Relaxed structures from a DFT study of these cases:
- tetrakis(dimethylamido)hafnium adsorbed on a full inhibitor layer of (diethylamino)trimethylsilane (bound by SiMe3(NEt2) → SiC7H18N* + ½ H2; 2.0 per nm²) on bare W(110)
- the reaction Hf(NMe2)4 → C8H23HfN4* + H* (by C-H scission; Hf(NMe2)4 = tetrakis(dimethylamido)hafnium) at a full inhibitor layer of (diethylamino)trimethylsilane (bound by SiMe3(NEt2) → SiC7H18N* + ½ H2; 2.0 per nm²) on bare W(110)
- the reaction Hf(NMe2)4 → Hf(NMe2)3* + NMe2* (Hf(NMe2)4 = tetrakis(dimethylamido)hafnium) at a full inhibitor layer of (diethylamino)trimethylsilane (bound by SiMe3(NEt2) → SiC7H18N* + ½ H2; 2.0 per nm²) on bare W(110)
- the reaction [C7H18NSi]* + Hf(NMe2)4 → NMe2* + [C7H18NSi]Hf(NMe2)3* (Hf(NMe2)4 = tetrakis(dimethylamido)hafnium) at a full inhibitor layer of (diethylamino)trimethylsilane (bound by SiMe3(NEt2) → SiC7H18N* + ½ H2; 2.0 per nm²) on bare W(110)
- tetrakis(dimethylamido)hafnium adsorbed on a full inhibitor layer of (diethylamino)trimethylsilane (bound by SiMe3(NEt2) → SiC7H18N* + ½ H2; 2.0 per nm²), less one molecule per cell, on bare W(110)
- the reaction Hf(NMe2)4 → C8H23HfN4* + H* (by C-H scission; Hf(NMe2)4 = tetrakis(dimethylamido)hafnium) at a full inhibitor layer of (diethylamino)trimethylsilane (bound by SiMe3(NEt2) → SiC7H18N* + ½ H2; 2.0 per nm²), less one molecule per cell, on bare W(110)

They can include metastable forms and reference structures, such as a clean host or a free molecule. Learned potentials proposed many of the starting structures, and made any amorphous part.

A slab (C29H78HfN7Si3W84), relaxed in r2SCAN+rVV10 with the first 42 atoms held:
202
Lattice="12.9382 0 0 -5.9863 11.47 0 0 0 30" pbc="T T F"
W 3.862 0.273 6
W 11.586 0.819 6
W 6.373 1.365 6
W 1.159 1.912 6
W 8.883 2.458 6
W 3.669 3.004 6
W -1.545 3.55 6
W 6.179 4.096 6
W 0.965 4.643 6
W 8.69 5.189 6
W 3.476 5.735 6
W -1.738 6.281 6
W 5.986 6.827 6
W 0.772 7.374 6
W 8.497 7.92 6
W 3.283 8.466 6
W -1.931 9.012 6
W 5.793 9.558 6
W 0.579 10.104 6
W -4.635 10.651 6
W 3.09 11.197 6
W 0 0 8.235
W 7.724 0.546 8.235
W 2.51 1.092 8.235
W 10.235 1.639 8.235
W 5.021 2.185 8.235
W -0.193 2.731 8.235
W 7.531 3.277 8.235
W 2.317 3.823 8.235
W 10.042 4.37 8.235
W 4.828 4.916 8.235
W -0.386 5.462 8.235
W 7.338 6.008 8.235
W 2.124 6.554 8.235
W -3.09 7.101 8.235
W 4.635 7.647 8.235
W -0.579 8.193 8.235
W 7.145 8.739 8.235
W 1.931 9.285 8.235
W -3.283 9.832 8.235
W 4.441 10.378 8.235
W -0.772 10.924 8.235
W 11.618 0.797 10.433
W 6.152 4.103 10.437
W 3.103 11.21 10.444
W 3.873 0.279 10.478
W 6.369 1.357 10.498
W 1.178 1.93 10.486
W 8.889 2.455 10.469
W 3.669 3.004 10.471
W -1.55 3.539 10.485
W 0.965 4.638 10.468
W 8.684 5.183 10.481
W 3.458 5.73 10.49
W -1.753 6.263 10.48
W 5.981 6.834 10.483
W 0.766 7.369 10.461
W 8.499 7.909 10.455
W 3.287 8.474 10.48
W -1.928 9.021 10.487
W 5.802 9.539 10.479
W 0.59 10.121 10.497
W -4.624 10.634 10.476
W 0.043 0.029 12.649
W 2.533 1.074 12.613
W 10.294 1.637 12.639
W -0.195 2.715 12.608
W 7.49 3.312 12.602
W 4.823 4.911 12.581
W -0.443 5.456 12.631
W 7.318 6.021 12.616
W 2.086 6.56 12.59
W -3.108 7.086 12.641
W -0.558 8.193 12.61
W 1.966 9.298 12.612
W -3.278 9.832 12.619
W 4.433 10.37 12.605
W 7.752 0.607 12.748
W 5.018 2.166 12.67
W 7.106 8.744 12.659
W 10.042 4.364 12.773
W 4.601 7.603 12.773
W -0.726 10.912 12.802
W 2.297 3.836 12.863
C 8.883 2.326 14.052
H 8.535 3.487 14.214
C 6.112 10.111 14.297
H 5.018 10.48 14.503
C -2.258 5.559 14.606
H -2.6 6.655 14.643
H -0.133 7.719 14.651
H 6.689 10.994 14.716
H 4.838 2.745 14.846
H -1.143 5.68 14.763
Si 6.499 0.688 14.961
N 2.141 3.899 14.968
H 9.046 2.109 15.107
H 1.724 5.952 15.142
H 2.615 7.864 15.148
N -0.633 10.702 15.12
H 5.806 6.009 15.221
H 2.843 1.972 15.295
N 4.69 7.742 15.344
H 1.14 9.626 15.254
H 3.572 0.249 15.373
H -0.896 3.312 15.441
H 4.102 5.729 15.378
H 8.078 7.348 15.372
H -2.592 9.997 15.384
C 5.519 2.208 15.539
H 3.393 9.362 15.527
C -0.44 8.229 15.595
C 1.665 5.029 15.727
H 7.646 5.253 15.661
H -1.52 8.214 15.689
Si 6.072 8.846 15.673
C 0.151 9.605 15.724
C 2.449 2.839 15.829
C 4.921 6.343 15.77
C 3.386 8.301 15.796
C -1.954 10.812 15.762
H 10.827 1.2 15.873
H 6.231 2.966 15.87
H 0.617 4.929 16.048
H -0.387 0.982 16.145
C 7.697 8.055 16.105
H -4.528 8.889 16.123
H 4.91 1.904 16.396
H 1.547 2.435 16.405
H 8.071 3.706 16.379
Si 10.064 5.144 16.354
H -0.016 7.567 16.358
H 2.456 11.271 16.382
C 7.63 0.521 16.509
C 11.66 1.494 16.517
C -1.053 2.988 16.479
C 8.231 4.782 16.452
H 3.256 3.133 16.58
H 2.285 5.171 16.639
H 8.082 1.494 16.706
H 0.303 9.829 16.786
H -0.088 3.179 17.014
N 10.863 3.784 17.092
H -2.91 7.542 17.114
H 7.674 7.607 17.101
H 5.739 5.164 17.342
C 5.131 6.063 17.26
C 2.958 8.138 17.252
C 5.723 9.793 17.267
H 4.798 10.372 17.27
C -1.969 10.805 17.287
H 7.061 0.251 17.407
H 7.85 5.118 17.419
H 2.119 8.814 17.433
H 6.549 10.494 17.388
H 11.463 1.153 17.532
C -2.583 6.594 17.539
H 2.612 7.126 17.455
H -2.986 11.013 17.632
H 4.675 0.101 17.705
H -1.681 9.837 17.705
H 4.204 5.9 17.809
H -1.53 6.694 17.812
H 5.68 6.861 17.763
H 3.737 8.383 17.971
H 5.016 3.58 18.129
H 5.729 9.136 18.14
H 1.063 0.365 18.332
H 9.561 1.661 18.45
H 0.11 4.96 18.37
Hf 2.124 3.082 18.506
C 10.674 3.538 18.52
H -3.157 6.451 18.46
H 5.795 2.087 18.642
H 8.546 3.089 18.608
H 0.869 6.532 18.628
C 9.496 2.646 18.911
H -1.339 3.09 18.902
C 5.1 2.877 18.957
H 10.567 4.494 19.044
C 0.721 5.54 19.075
H 12.505 0.378 19.261
C 0.636 0.615 19.31
N 3.801 2.332 19.314
N 1.988 4.88 19.353
N 0.856 2.012 19.63
H 5.558 3.406 19.806
H 3.032 6.62 19.921
H 9.473 2.517 19.998
H 0.122 5.663 19.989
H 4.564 0.513 20.058
H -4.893 11.416 20.055
C 2.808 5.611 20.292
C 3.94 1.357 20.379
H 3.751 5.089 20.456
H 2.969 0.973 20.684
H -0.833 2.164 20.889
C 0.247 2.368 20.894
H 0.397 3.427 21.108
H 4.425 1.806 21.256
H 2.3 5.721 21.26
H 0.684 1.786 21.717

A slab (C21H54N3Si3W84), relaxed in r2SCAN+rVV10 with the first 42 atoms held:
165
Lattice="12.9382 0 0 -5.9863 11.47 0 0 0 25" pbc="T T F"
W 3.862 0.273 6
W 11.586 0.819 6
W 6.373 1.365 6
W 1.159 1.912 6
W 8.883 2.458 6
W 3.669 3.004 6
W -1.545 3.55 6
W 6.179 4.096 6
W 0.965 4.643 6
W 8.69 5.189 6
W 3.476 5.735 6
W -1.738 6.281 6
W 5.986 6.827 6
W 0.772 7.374 6
W 8.497 7.92 6
W 3.283 8.466 6
W -1.931 9.012 6
W 5.793 9.558 6
W 0.579 10.104 6
W -4.635 10.651 6
W 3.09 11.197 6
W 0 0 8.235
W 7.724 0.546 8.235
W 2.51 1.092 8.235
W 10.235 1.639 8.235
W 5.021 2.185 8.235
W -0.193 2.731 8.235
W 7.531 3.277 8.235
W 2.317 3.823 8.235
W 10.042 4.37 8.235
W 4.828 4.916 8.235
W -0.386 5.462 8.235
W 7.338 6.008 8.235
W 2.124 6.554 8.235
W -3.09 7.101 8.235
W 4.635 7.647 8.235
W -0.579 8.193 8.235
W 7.145 8.739 8.235
W 1.931 9.285 8.235
W -3.283 9.832 8.235
W 4.441 10.378 8.235
W -0.772 10.924 8.235
W 8.501 7.913 10.447
W 3.846 0.281 10.453
W 11.583 0.808 10.478
W 6.364 1.36 10.476
W 1.151 1.909 10.478
W 8.885 2.456 10.475
W 3.669 3.008 10.475
W -1.537 3.554 10.481
W 6.177 4.095 10.467
W 0.979 4.641 10.461
W 8.694 5.191 10.476
W 3.483 5.754 10.488
W -1.738 6.273 10.475
W 5.99 6.829 10.484
W 0.779 7.372 10.475
W 3.294 8.464 10.478
W -1.935 9.016 10.471
W 5.789 9.544 10.484
W 0.581 10.109 10.463
W -4.64 10.642 10.479
W 3.073 11.193 10.465
W 2.528 1.08 12.631
W 10.246 1.641 12.623
W 5.022 2.195 12.633
W -0.201 2.714 12.641
W 7.53 3.273 12.619
W 2.293 3.82 12.625
W 4.82 4.894 12.627
W 7.331 6.004 12.61
W 2.085 6.574 12.649
W -3.081 7.103 12.641
W -0.588 8.193 12.613
W 7.133 8.727 12.646
W 1.912 9.306 12.648
W -3.249 9.823 12.633
W 4.445 10.356 12.637
W -0.762 10.925 12.644
W 0.038 0.006 12.665
W 7.725 0.57 12.69
W 10.047 4.351 12.702
W -0.406 5.479 12.657
W 4.631 7.596 12.785
C 6.178 10.055 14.31
C -2.102 5.549 14.432
C 0.932 10.826 14.385
H -0.196 10.576 14.51
H -0.993 5.83 14.587
H 1.388 9.792 14.616
H 5.066 10.29 14.563
H -2.581 6.552 14.675
H 6.695 10.92 14.813
H 1.927 7.148 14.878
H 4.486 5.425 15.139
H 6.176 5.871 15.154
N 4.858 7.506 15.225
H -0.386 8.526 15.292
H 8.106 6.893 15.398
H 8.997 2.759 15.518
H 6.543 2.521 15.565
C 5.214 6.105 15.615
Si 6.254 8.641 15.58
H 3.371 8.933 15.586
H 1.112 3.684 15.7
H 5.072 1.588 15.836
H -4.272 8.499 15.807
H 9.452 0.418 15.858
H 11.213 1.667 15.926
H 8.246 4.299 15.884
C 2.437 7.027 15.852
H 2.67 5.975 15.999
C 7.864 7.776 15.988
C 3.633 7.944 15.97
H -1.974 8.148 15.967
Si 7.025 0.118 16.127
Si -2.286 4.562 16.076
H 0.349 5.2 16.093
H -1.574 10.582 16.103
C 6.101 1.739 16.185
C 9.052 3.62 16.184
C -0.981 8.525 16.215
H -0.024 1.664 16.315
N -0.9 3.55 16.279
C 0.418 4.155 16.415
C -0.983 2.129 16.586
H 1.691 7.324 16.593
C 8.793 0.196 16.701
C -1.061 9.918 16.815
H -0.499 7.832 16.902
H 3.88 8.058 17.031
C 5.276 5.799 17.105
H 7.863 7.524 17.054
H 3.083 10.689 17.104
H 6.056 2.092 17.221
H 8.853 3.301 17.211
H 5.617 4.768 17.224
C 5.934 9.546 17.199
H 5.083 10.225 17.161
N 0.244 10.458 17.185
H -3.021 6.593 17.394
H 6.825 10.15 17.399
H 8.964 0.942 17.477
C -2.335 5.756 17.53
H 4.305 5.886 17.595
H 5.982 6.445 17.63
H -1.705 9.896 17.705
C 1.033 4.109 17.812
H 1.967 4.677 17.824
H -1.352 6.162 17.767
C 11.607 1.814 18.042
H 5.805 8.87 18.048
H 1.272 3.088 18.11
H 11.494 0.738 18.191
H 10.663 2.29 18.318
H -2.667 5.183 18.402
H 0.36 4.537 18.559
C 0.518 10.451 18.615
H -0.569 2.176 18.729
H 1.511 8.53 18.698
H 1.427 11.029 18.8
H -0.21 8.459 19.095
C 0.698 9.056 19.203
H -0.289 10.967 19.161
H 0.93 9.114 20.269

A slab (C29H78HfN7Si3W84), relaxed in r2SCAN+rVV10 with the first 42 atoms held:
202
Lattice="12.9382 0 0 -5.9863 11.47 0 0 0 30" pbc="T T F"
W 3.862 0.273 6
W 11.586 0.819 6
W 6.373 1.365 6
W 1.159 1.912 6
W 8.883 2.458 6
W 3.669 3.004 6
W -1.545 3.55 6
W 6.179 4.096 6
W 0.965 4.643 6
W 8.69 5.189 6
W 3.476 5.735 6
W -1.738 6.281 6
W 5.986 6.827 6
W 0.772 7.374 6
W 8.497 7.92 6
W 3.283 8.466 6
W -1.931 9.012 6
W 5.793 9.558 6
W 0.579 10.104 6
W -4.635 10.651 6
W 3.09 11.197 6
W 0 0 8.235
W 7.724 0.546 8.235
W 2.51 1.092 8.235
W 10.235 1.639 8.235
W 5.021 2.185 8.235
W -0.193 2.731 8.235
W 7.531 3.277 8.235
W 2.317 3.823 8.235
W 10.042 4.37 8.235
W 4.828 4.916 8.235
W -0.386 5.462 8.235
W 7.338 6.008 8.235
W 2.124 6.554 8.235
W -3.09 7.101 8.235
W 4.635 7.647 8.235
W -0.579 8.193 8.235
W 7.145 8.739 8.235
W 1.931 9.285 8.235
W -3.283 9.832 8.235
W 4.441 10.378 8.235
W -0.772 10.924 8.235
W 8.496 7.919 10.447
W 3.87 0.267 10.451
W 11.583 0.814 10.462
W 6.373 1.375 10.469
W 1.156 1.91 10.47
W 8.88 2.448 10.484
W 3.654 2.979 10.486
W -1.541 3.558 10.481
W 6.178 4.094 10.458
W 0.973 4.648 10.464
W 8.691 5.193 10.477
W 3.482 5.748 10.48
W -1.739 6.274 10.481
W 5.989 6.831 10.484
W 0.78 7.376 10.485
W 3.291 8.466 10.486
W -1.935 9.006 10.461
W 5.791 9.545 10.474
W 0.592 10.113 10.484
W -4.622 10.669 10.482
W 3.07 11.197 10.468
W 0.033 0.038 12.628
W 10.242 1.647 12.622
W 5.057 2.178 12.606
W -0.227 2.728 12.604
W 7.543 3.264 12.625
W 2.29 3.849 12.617
W 4.842 4.889 12.598
W 7.33 6.005 12.612
W 2.101 6.581 12.644
W -3.081 7.115 12.646
W -0.565 8.24 12.631
W 7.147 8.744 12.643
W -3.252 9.837 12.622
W 4.466 10.339 12.597
W -0.789 10.93 12.586
W 10.029 4.364 12.703
W -0.42 5.492 12.671
W 1.918 9.299 12.696
W 7.742 0.524 12.765
W 4.648 7.579 12.786
W 2.517 1.087 12.859
C 6.123 10.156 14.264
C -2.208 5.6 14.437
H 5.006 10.465 14.481
H -1.089 5.793 14.629
H -2.648 6.649 14.614
H 6.655 11.061 14.708
N 2.594 1.47 14.843
H 1.787 3.434 14.83
H 1.477 9.766 14.802
C 1.8 10.846 14.813
H 2.926 5.983 14.918
H 2.855 10.84 15.122
H 6.629 6.156 15.192
H 3.515 3.317 15.313
H 5.061 5.404 15.293
N 5.039 7.516 15.295
H 6.318 2.335 15.444
C 2.544 2.804 15.373
H -3.399 10.946 15.417
H 4.907 1.293 15.506
H 8.889 2.756 15.516
H -1.46 8.026 15.482
H 7.979 4.242 15.616
H 0.251 8.4 15.553
H 3.26 8.562 15.573
Si 6.178 8.899 15.634
H -1.273 10.391 15.642
C 5.662 6.228 15.702
H 8.304 7.547 15.652
C 2.408 0.46 15.849
H -4.387 9.256 15.818
C 2.808 6.486 15.891
H 1.768 6.799 15.957
C 3.737 7.682 16.007
C 5.816 1.571 16.051
C 8.786 3.674 16.094
Si 10.293 4.764 16.097
C -0.673 8.41 16.136
C 7.91 8.433 16.142
H 11.052 2.014 16.229
Si 6.988 0.144 16.311
H 1.382 0.473 16.26
H 2.214 2.806 16.417
H -0.044 5.593 16.374
C -1.084 9.803 16.549
H -0.191 2.145 16.595
H 3.094 0.612 16.706
N -1.257 3.936 16.705
H 2.988 5.73 16.662
H 0.812 4.139 16.762
H 9.117 1.167 16.94
C -1.182 2.503 16.911
H 5.522 2.079 16.984
C -0.076 4.716 17.03
H -0.575 7.729 16.983
H 4.59 10.35 16.964
H 8.489 3.451 17.125
H 3.922 7.888 17.066
H -2.036 9.741 17.087
C 5.538 9.838 17.145
C 5.85 6.027 17.202
H 7.991 8.335 17.228
H 8.756 6.277 17.331
H 6.386 5.089 17.362
C -3.122 6.045 17.409
H -2.575 6.988 17.392
N -0.094 10.552 17.386
H 6.285 10.609 17.362
C 8.31 0.717 17.518
H 1.493 8.012 17.579
H 2.459 9.477 17.594
H 3.799 3.803 17.713
H 4.9 5.966 17.735
H 6.44 6.826 17.654
H 5.434 9.219 18.041
H 2.771 11.387 18.106
H 7.952 1.485 18.209
C 1.731 8.899 18.157
C 11.474 2.053 18.347
H 1.638 2.531 18.33
H -3.617 10.51 18.316
H 11.443 0.963 18.418
H 9.972 5.568 18.381
C 0.068 5.198 18.479
C 0.48 9.703 18.465
H 1.015 5.736 18.593
H 10.509 2.443 18.681
C 4.139 3.367 18.662
H 5.234 3.378 18.655
H -0.743 5.872 18.759
H -0.311 9.036 18.82
N 3.623 2.026 18.868
Hf 4.927 0.479 18.968
H -0.701 2.415 19.039
C 2.202 2.052 19.141
H 2.2 8.577 19.09
H -3.283 8.945 19.07
H 0.071 4.368 19.186
H 1.805 1.046 19.27
C -3.392 10.022 19.269
H 0.719 10.354 19.323
H 3.82 4.039 19.474
H -4.269 10.154 19.918
N -2.196 10.572 19.884
H 1.987 2.621 20.059
H 7.95 0.01 20.215
N 6.159 1.128 20.449
C 7.488 0.734 20.884
H 8.159 1.603 20.926
H 4.64 2.437 21.122
H -1.783 8.87 21.064
C -1.935 9.955 21.169
C 5.653 2.135 21.38
H 6.295 3.026 21.386
H -1.043 10.384 21.626
H 7.458 0.298 21.893
H -2.778 10.099 21.859
H 5.638 1.736 22.404

A slab (C29H78HfN7Si3W84), relaxed in r2SCAN+rVV10 with the first 42 atoms held:
202
Lattice="12.9382 0 0 -5.9863 11.47 0 0 0 30" pbc="T T F"
W 3.862 0.273 6
W 11.586 0.819 6
W 6.373 1.365 6
W 1.159 1.912 6
W 8.883 2.458 6
W 3.669 3.004 6
W -1.545 3.55 6
W 6.179 4.096 6
W 0.965 4.643 6
W 8.69 5.189 6
W 3.476 5.735 6
W -1.738 6.281 6
W 5.986 6.827 6
W 0.772 7.374 6
W 8.497 7.92 6
W 3.283 8.466 6
W -1.931 9.012 6
W 5.793 9.558 6
W 0.579 10.104 6
W -4.635 10.651 6
W 3.09 11.197 6
W 0 0 8.235
W 7.724 0.546 8.235
W 2.51 1.092 8.235
W 10.235 1.639 8.235
W 5.021 2.185 8.235
W -0.193 2.731 8.235
W 7.531 3.277 8.235
W 2.317 3.823 8.235
W 10.042 4.37 8.235
W 4.828 4.916 8.235
W -0.386 5.462 8.235
W 7.338 6.008 8.235
W 2.124 6.554 8.235
W -3.09 7.101 8.235
W 4.635 7.647 8.235
W -0.579 8.193 8.235
W 7.145 8.739 8.235
W 1.931 9.285 8.235
W -3.283 9.832 8.235
W 4.441 10.378 8.235
W -0.772 10.924 8.235
W 3.858 0.272 10.444
W 8.497 7.919 10.444
W 11.582 0.809 10.471
W 6.367 1.361 10.479
W 1.145 1.907 10.471
W 8.888 2.459 10.478
W 3.656 2.977 10.485
W -1.541 3.561 10.487
W 6.179 4.094 10.46
W 0.973 4.641 10.46
W 8.694 5.196 10.483
W 3.484 5.746 10.477
W -1.739 6.275 10.478
W 5.99 6.831 10.484
W 0.78 7.369 10.474
W 3.296 8.463 10.481
W -1.934 9.018 10.464
W 5.791 9.547 10.48
W 0.586 10.106 10.465
W -4.627 10.669 10.489
W 3.075 11.192 10.462
W 0.022 0.015 12.641
W 10.231 1.654 12.618
W 5.037 2.193 12.608
W -0.221 2.726 12.615
W 7.532 3.274 12.627
W 2.285 3.837 12.608
W 4.83 4.888 12.607
W 7.332 6.009 12.612
W 2.091 6.577 12.638
W -3.073 7.112 12.644
W -0.571 8.193 12.61
W 7.132 8.737 12.644
W -3.23 9.83 12.616
W 4.444 10.353 12.633
W -0.735 10.897 12.63
W 7.729 0.573 12.687
W 10.031 4.379 12.732
W -0.418 5.486 12.68
W 1.925 9.29 12.666
W 2.515 1.09 12.847
W 4.641 7.581 12.774
C 6.161 10.072 14.322
C 0.936 10.86 14.435
C -2.176 5.658 14.473
H 5.039 10.316 14.546
H -1.048 5.859 14.631
H -2.588 6.725 14.615
H 1.398 9.82 14.629
H -0.199 10.664 14.564
N 2.618 1.331 14.846
H 6.675 10.962 14.789
H 1.965 3.341 14.882
H 2.606 6.171 14.957
H 6.341 5.883 15.118
H 4.683 5.364 15.229
N 4.954 7.452 15.265
H -2.911 10.821 15.338
H -0.183 2.666 15.377
H 6.338 2.457 15.453
C 2.518 2.609 15.504
H 8.72 3.239 15.455
H 8.178 7.042 15.517
H 3.292 8.668 15.468
H 9.407 1.278 15.625
H 11.063 2.374 15.611
C 5.404 6.086 15.644
Si 6.253 8.69 15.597
H 0.011 8.771 15.578
H 3.505 3.048 15.719
H -4.254 8.697 15.709
C 2.642 0.246 15.799
C 2.639 6.677 15.935
Si 7.263 0.271 16.029
C 3.682 7.777 15.968
C 7.925 7.973 16.022
H -1.661 8.636 16.045
H 1.645 7.086 16.115
H 3.621 11.076 16.054
H -4.359 11.459 16.144
C -0.968 2.651 16.155
Si -2.52 4.917 16.201
C 9.069 0.516 16.326
C 6.207 1.78 16.309
C 8.848 3.921 16.297
H 0.84 4.462 16.321
H 8.001 4.612 16.269
H 5.139 1.555 16.366
H 1.952 2.532 16.444
C -0.654 8.772 16.442
H 3.223 0.516 16.694
H 12.271 0.591 16.664
N -1.161 3.973 16.721
H 2.825 5.894 16.676
H -1.188 10.831 16.68
H -0.12 5.772 16.921
H 1.844 9.034 16.88
H 3.886 8.033 17.015
C 0.06 4.7 17.051
C 5.589 5.812 17.134
H 7.99 7.842 17.106
H -0.413 7.908 17.06
C -0.655 1.559 17.164
H 6.524 2.35 17.194
H 8.805 3.364 17.24
H 5.899 4.77 17.245
H -2.801 7.249 17.198
C -0.62 10.077 17.224
H 9.34 0.816 17.339
C 5.842 9.481 17.277
H 4.967 10.13 17.299
N 0.728 10.681 17.514
H 0.327 1.684 17.624
C -2.693 6.232 17.56
H 6.371 6.434 17.574
H 6.705 10.088 17.568
H 4.672 5.952 17.711
C 1.748 9.625 17.789
H 2.707 10.125 17.932
H 11.538 1.544 17.963
H 5.721 8.712 18.047
H 3.332 2.926 18.057
H 9.346 6.005 18.142
H -1.845 6.2 18.247
H -1.161 9.917 18.172
H 5.002 3.222 18.506
C 0.572 4.479 18.474
H 0.859 3.441 18.649
H 2.228 0.887 18.737
H 1.448 5.107 18.665
C 4.073 2.764 18.848
H 2.222 7.872 18.894
H 0.504 8.243 18.937
C 1.499 8.689 18.959
N 4.247 1.347 19.126
Hf 6.117 0.598 19.222
H 9.535 1.995 19.189
H -0.201 4.735 19.203
H 7.995 3.987 19.338
C 2.988 0.746 19.517
H 8.9 0.401 19.63
N 7.486 1.974 19.742
H 3.735 3.311 19.741
H -2.894 11.143 19.681
C 8.846 1.473 19.866
H 1.626 9.187 19.919
H 6.385 3.741 20.037
C 7.415 3.388 20.053
H -1.497 9.613 20.167
H 2.598 1.193 20.443
N 0.076 10.86 20.843
H 9.227 1.599 20.89
C -0.876 9.783 21.048
H 7.821 3.584 21.055
H -0.36 8.837 21.263
H 7.605 0.35 21.908
H -1.544 9.997 21.893
C 0.931 10.983 22.01
H 1.52 10.067 22.171
H 0.334 11.145 22.918

A slab (C21H54N3Si3W84), relaxed in r2SCAN+rVV10 with the first 42 atoms held:
165
Lattice="12.9382 0 0 -5.9863 11.47 0 0 0 25" pbc="T T F"
W 3.862 0.273 6
W 11.586 0.819 6
W 6.373 1.365 6
W 1.159 1.912 6
W 8.883 2.458 6
W 3.669 3.004 6
W -1.545 3.55 6
W 6.179 4.096 6
W 0.965 4.643 6
W 8.69 5.189 6
W 3.476 5.735 6
W -1.738 6.281 6
W 5.986 6.827 6
W 0.772 7.374 6
W 8.497 7.92 6
W 3.283 8.466 6
W -1.931 9.012 6
W 5.793 9.558 6
W 0.579 10.104 6
W -4.635 10.651 6
W 3.09 11.197 6
W 0 0 8.235
W 7.724 0.546 8.235
W 2.51 1.092 8.235
W 10.235 1.639 8.235
W 5.021 2.185 8.235
W -0.193 2.731 8.235
W 7.531 3.277 8.235
W 2.317 3.823 8.235
W 10.042 4.37 8.235
W 4.828 4.916 8.235
W -0.386 5.462 8.235
W 7.338 6.008 8.235
W 2.124 6.554 8.235
W -3.09 7.101 8.235
W 4.635 7.647 8.235
W -0.579 8.193 8.235
W 7.145 8.739 8.235
W 1.931 9.285 8.235
W -3.283 9.832 8.235
W 4.441 10.378 8.235
W -0.772 10.924 8.235
W 8.499 7.913 10.445
W 3.846 0.281 10.459
W 11.585 0.812 10.475
W 6.363 1.36 10.477
W 1.153 1.908 10.477
W 8.889 2.46 10.473
W 3.669 3.007 10.475
W -1.536 3.558 10.484
W 6.18 4.096 10.466
W 0.975 4.636 10.465
W 8.697 5.192 10.479
W 3.483 5.753 10.485
W -1.738 6.273 10.478
W 5.989 6.829 10.486
W 0.779 7.371 10.472
W 3.294 8.463 10.48
W -1.937 9.018 10.471
W 5.787 9.542 10.482
W 0.579 10.108 10.467
W -4.64 10.642 10.476
W 3.072 11.191 10.459
W 2.534 1.077 12.632
W 10.24 1.643 12.608
W 5.023 2.195 12.632
W 7.53 3.278 12.616
W 2.301 3.822 12.623
W 4.824 4.9 12.623
W 7.326 6.005 12.619
W 2.082 6.579 12.636
W -3.08 7.106 12.643
W -0.585 8.199 12.611
W 7.128 8.72 12.641
W -3.245 9.823 12.631
W 4.443 10.357 12.625
W -5.946 11.467 12.648
W 7.729 0.572 12.676
W -0.189 2.709 12.671
W 10.047 4.362 12.714
W -0.406 5.486 12.667
W 1.909 9.302 12.658
W -0.763 10.925 12.663
W 4.62 7.592 12.798
C 6.164 10.048 14.296
C -2.124 5.617 14.441
C 0.964 10.841 14.377
H 5.055 10.293 14.549
H -1.012 5.89 14.593
H 1.381 9.793 14.615
H -0.164 10.646 14.56
H -2.594 6.639 14.655
H -0.007 2.738 14.829
H 6.684 10.925 14.774
H 2.203 6.698 15.046
H 6.001 5.821 15.195
H 4.289 5.534 15.348
N 4.831 7.564 15.277
H 8.997 2.904 15.395
H 7.985 6.8 15.423
H 3.322 8.994 15.428
H 6.592 2.519 15.522
H -0.616 8.648 15.528
H 11.474 2.028 15.583
H -4.261 8.39 15.645
Si 6.253 8.662 15.592
H 9.533 0.882 15.731
C 5.107 6.163 15.723
C -0.541 2.559 15.823
C 7.844 7.747 15.944
H 0.609 0.756 16.05
H 5.18 1.571 15.956
C 2.435 7.144 16.023
C 3.61 8.09 15.969
Si 7.206 0.161 16.102
H 1.164 4.324 16.144
H 8.228 4.311 16.099
Si -2.323 4.687 16.115
C 6.231 1.75 16.208
C 9.088 3.637 16.195
H 1.551 7.704 16.332
N -0.851 3.816 16.437
C 9.017 0.308 16.501
H 0.138 5.672 16.524
H -2.079 8.44 16.495
C -1.025 8.717 16.543
H -1.361 10.834 16.458
H 3.467 10.78 16.503
C 0.397 1.664 16.617
H 2.588 6.32 16.72
H 1.357 2.15 16.796
C 0.324 4.624 16.784
H 7.899 7.587 17.025
H 3.86 8.38 16.996
C -0.843 10.118 17.108
H 6.275 2.138 17.231
H 9.016 3.138 17.166
C 5.281 5.938 17.22
H -0.51 7.981 17.163
C 6.036 9.58 17.227
H 5.268 10.352 17.227
N 0.558 10.499 17.233
H 5.446 4.871 17.386
H -3.288 6.588 17.41
H 6.991 10.078 17.425
H 9.204 0.766 17.475
H -0.05 1.394 17.577
C -2.508 5.847 17.575
H 6.143 6.471 17.622
H 4.403 6.229 17.799
H -1.601 6.377 17.853
H 5.85 8.901 18.063
H -1.343 10.19 18.083
H 2.308 9.918 18.209
C 0.707 4.543 18.258
H 10.13 5.23 18.428
C 1.235 9.984 18.409
H 0.968 3.526 18.548
H 1.564 5.188 18.472
H 0.904 8.953 18.598
H -0.126 4.864 18.886
H 7.4 0.361 19.524
C 1.011 10.825 19.664
H -0.052 10.917 19.892
H 1.504 10.377 20.531
